Relaxed structures from a DFT study of atomic I adsorbed on N/Ti-terminated TiN(100)

They can include metastable forms and reference structures, such as a clean host or a free molecule. Learned potentials proposed many of the starting structures, and made any amorphous part.

A slab (IN48Ti48), relaxed in rev-vdW-DF2 with the first 48 atoms held:
97
Lattice="10.7848 0 0 -4.148 9.9552 0 0 0 22.5" pbc="T T F"
N 0.01 0 6
Ti 2.084 0.415 6
N 4.158 0.83 6
Ti 6.232 1.244 6
N 8.306 1.659 6
Ti -0.405 2.074 6
N 1.669 2.489 6
Ti 3.743 2.904 6
N 5.817 3.318 6
Ti 7.891 3.733 6
N -0.82 4.148 6
Ti 1.254 4.563 6
N 3.328 4.978 6
Ti 5.402 5.392 6
N 7.476 5.807 6
Ti -1.234 6.222 6
N 0.84 6.637 6
Ti 2.914 7.052 6
N 4.988 7.466 6
Ti 7.062 7.881 6
N -1.649 8.296 6
Ti 0.425 8.711 6
N 2.499 9.126 6
Ti 4.573 9.54 6
Ti 0.01 0 8.115
N 2.084 0.415 8.115
Ti 4.158 0.83 8.115
N 6.232 1.244 8.115
Ti 8.306 1.659 8.115
N -0.405 2.074 8.115
Ti 1.669 2.489 8.115
N 3.743 2.904 8.115
Ti 5.817 3.318 8.115
N 7.891 3.733 8.115
Ti -0.82 4.148 8.115
N 1.254 4.563 8.115
Ti 3.328 4.978 8.115
N 5.402 5.392 8.115
Ti 7.476 5.807 8.115
N -1.234 6.222 8.115
Ti 0.84 6.637 8.115
N 2.914 7.052 8.115
Ti 4.988 7.466 8.115
N 7.062 7.881 8.115
Ti -1.649 8.296 8.115
N 0.425 8.711 8.115
Ti 2.499 9.126 8.115
N 4.573 9.54 8.115
N 0.007 0.002 10.248
Ti 2.076 0.409 10.223
N 4.161 0.83 10.244
Ti 6.255 1.253 10.223
Ti -0.429 2.065 10.223
N 1.666 2.488 10.244
Ti 3.75 2.909 10.223
N 5.819 3.317 10.248
Ti 7.892 3.708 10.223
N -0.82 4.148 10.248
Ti 1.258 4.566 10.225
N 3.329 4.977 10.244
Ti 5.4 5.383 10.223
N 7.476 5.804 10.244
Ti -1.233 6.226 10.225
N 0.839 6.637 10.246
Ti 2.911 7.046 10.225
N 4.987 7.47 10.244
Ti 7.063 7.89 10.223
N -1.651 8.296 10.244
Ti 0.42 8.707 10.225
N 2.498 9.125 10.248
Ti 4.572 9.565 10.223
N 8.306 1.659 10.261
Ti 0.002 0.005 12.249
Ti 4.156 0.829 12.235
Ti 1.67 2.489 12.235
Ti 5.825 3.313 12.249
Ti -0.825 4.141 12.247
Ti 3.331 4.975 12.241
Ti 7.476 5.809 12.235
Ti 0.839 6.636 12.242
Ti 4.987 7.465 12.235
Ti -1.653 8.298 12.241
Ti 2.502 9.132 12.247
N 6.215 1.239 12.342
N -0.39 2.079 12.341
N 7.889 3.749 12.341
N 4.574 9.524 12.342
N 2.084 0.417 12.381
Ti 8.304 1.658 12.395
N 3.742 2.901 12.381
N 1.255 4.561 12.384
N 5.404 5.393 12.381
N -1.236 6.222 12.384
N 2.914 7.051 12.384
N 7.059 7.88 12.381
N 0.423 8.711 12.384
I 8.303 1.665 15.19

A slab (IN48Ti48), relaxed in rev-vdW-DF2 with the first 48 atoms held:
97
Lattice="10.7848 0 0 -4.148 9.9552 0 0 0 22.5" pbc="T T F"
N 0.01 0 6
Ti 2.084 0.415 6
N 4.158 0.83 6
Ti 6.232 1.244 6
N 8.306 1.659 6
Ti -0.405 2.074 6
N 1.669 2.489 6
Ti 3.743 2.904 6
N 5.817 3.318 6
Ti 7.891 3.733 6
N -0.82 4.148 6
Ti 1.254 4.563 6
N 3.328 4.978 6
Ti 5.402 5.392 6
N 7.476 5.807 6
Ti -1.234 6.222 6
N 0.84 6.637 6
Ti 2.914 7.052 6
N 4.988 7.466 6
Ti 7.062 7.881 6
N -1.649 8.296 6
Ti 0.425 8.711 6
N 2.499 9.126 6
Ti 4.573 9.54 6
Ti 0.01 0 8.115
N 2.084 0.415 8.115
Ti 4.158 0.83 8.115
N 6.232 1.244 8.115
Ti 8.306 1.659 8.115
N -0.405 2.074 8.115
Ti 1.669 2.489 8.115
N 3.743 2.904 8.115
Ti 5.817 3.318 8.115
N 7.891 3.733 8.115
Ti -0.82 4.148 8.115
N 1.254 4.563 8.115
Ti 3.328 4.978 8.115
N 5.402 5.392 8.115
Ti 7.476 5.807 8.115
N -1.234 6.222 8.115
Ti 0.84 6.637 8.115
N 2.914 7.052 8.115
Ti 4.988 7.466 8.115
N 7.062 7.881 8.115
Ti -1.649 8.296 8.115
N 0.425 8.711 8.115
Ti 2.499 9.126 8.115
N 4.573 9.54 8.115
N 0.01 0.003 10.245
Ti 2.087 0.425 10.223
N 4.157 0.83 10.243
Ti 6.228 1.24 10.225
N 8.306 1.659 10.248
Ti -0.405 2.1 10.223
N 1.667 2.491 10.247
Ti 3.735 2.897 10.223
N 5.82 3.319 10.245
Ti 7.915 3.743 10.223
Ti 1.23 4.553 10.223
N 3.325 4.977 10.245
Ti 5.411 5.399 10.223
N 7.479 5.806 10.247
Ti -1.234 6.196 10.223
N 0.84 6.637 10.248
Ti 2.918 7.056 10.225
N 4.988 7.466 10.243
Ti 7.059 7.871 10.223
N -1.649 8.293 10.245
Ti 0.427 8.717 10.225
N 2.499 9.126 10.245
Ti 4.57 9.534 10.225
N -0.82 4.148 10.261
Ti 4.154 0.832 12.24
Ti 8.311 1.666 12.247
Ti 1.66 2.495 12.249
Ti 5.816 3.318 12.235
Ti 3.33 4.978 12.235
Ti 7.484 5.802 12.249
Ti 0.835 6.63 12.247
Ti 4.991 7.464 12.24
Ti -1.649 8.298 12.235
Ti 2.499 9.126 12.242
Ti -4.138 9.954 12.235
N -0.403 2.058 12.342
N 7.875 3.728 12.342
N 1.27 4.568 12.342
N -1.236 6.239 12.342
N 2.082 0.414 12.381
N 6.231 1.246 12.383
N 3.743 2.906 12.381
Ti -0.82 4.149 12.396
N 5.402 5.39 12.381
N 2.914 7.05 12.383
N 7.063 7.883 12.381
N 0.423 8.711 12.383
N 4.574 9.54 12.383
I -0.824 4.15 15.189
